Relaxed structures from a DFT study of gaseous Ph; name: phenyl radical

They can include metastable forms and fragments. An ion may have rearranged or come apart. Learned potentials proposed many of the starting structures.

The neutral form of the molecule with SMILES [c]1ccccc1 (6 C and 5 H atoms, doublet), relaxed in ωB97X-D3(BJ):
11
pbc="F F F"
C 0.139 -1.498 0.374
C -1.118 -1.05 0.057
C -1.23 0.302 -0.277
C -0.104 1.119 -0.277
C 1.146 0.604 0.05
C 1.284 -0.744 0.39
H -1.986 -1.7 0.063
H -2.2 0.712 -0.537
H -0.202 2.167 -0.537
H 2.019 1.249 0.044
H 2.251 -1.161 0.65

The cation of the molecule with SMILES [c]1ccccc1 (6 C and 5 H atoms, charge +1, singlet), relaxed in ωB97X-D3(BJ):
11
pbc="F F F"
C 0.123 -1.274 0.297
C -1.156 -1.088 0.028
C -1.231 0.3 -0.286
C -0.107 1.117 -0.261
C 1.143 0.612 0.073
C 1.334 -0.761 0.404
H -1.994 -1.772 0.025
H -2.216 0.676 -0.544
H -0.208 2.166 -0.507
H 2.032 1.235 0.099
H 2.281 -1.21 0.672

The anion of the molecule with SMILES [c]1ccccc1 (6 C and 5 H atoms, charge -1, singlet), relaxed in ωB97X-D3(BJ):
11
pbc="F F F"
C 0.158 -1.647 0.466
C -1.067 -1.041 0.102
C -1.217 0.295 -0.281
C -0.109 1.138 -0.323
C 1.13 0.607 0.025
C 1.238 -0.735 0.401
H -1.98 -1.644 0.114
H -2.201 0.685 -0.547
H -0.209 2.181 -0.619
H 2.015 1.245 0.002
H 2.242 -1.084 0.66

The neutral form of the molecule with SMILES c1ccccc#1 (6 C and 4 H atoms, singlet), relaxed in ωB97X-D3(BJ):
10
pbc="F F F"
C 0.047 0.38 -1.616
C 0.78 1.107 -0.698
C 0.577 0.596 0.592
C -0.266 -0.499 0.849
C -0.967 -1.165 -0.166
C -0.695 -0.584 -1.39
H 1.428 1.95 -0.898
H 1.089 1.067 1.426
H -0.377 -0.843 1.872
H -1.616 -2.009 0.028

The cation of the molecule with SMILES c1ccccc#1 (6 C and 4 H atoms, charge +1, doublet), relaxed in ωB97X-D3(BJ):
10
pbc="F F F"
C -0.351 0.514 -1.553
C 0.194 1.359 -0.61
C 0.293 0.729 0.676
C 0.066 -0.621 0.827
C -0.404 -1.421 -0.268
C -0.368 -0.731 -1.462
H 0.626 2.335 -0.809
H 0.627 1.326 1.517
H 0.166 -1.088 1.8
H -0.849 -2.401 -0.118

The anion of the molecule with SMILES c1ccccc#1 (6 C and 4 H atoms, charge -1, doublet), relaxed in ωB97X-D3(BJ):
10
pbc="F F F"
C -0.94 1.377 -0.587
C 0.442 1.209 -0.695
C 1.026 0.048 -0.171
C 0.227 -0.913 0.446
C -1.157 -0.715 0.538
C -1.709 0.452 0.005
H 1.089 1.949 -1.172
H 2.103 -0.107 -0.244
H 0.682 -1.816 0.855
H -1.763 -1.483 1.025
